Relaxed crystal structures

La2SiO2 (I4/mmm), relaxed in r2SCAN+rVV10:
{"group": "I4/mmm", "cell": {"a": 3.953, "c": 14.141}, "sites": [["La", "4e", 0, 0, 0.3393], ["Si", "2a", 0, 0, 0], ["O", "4d", 0, 0.5, 0.25]]}
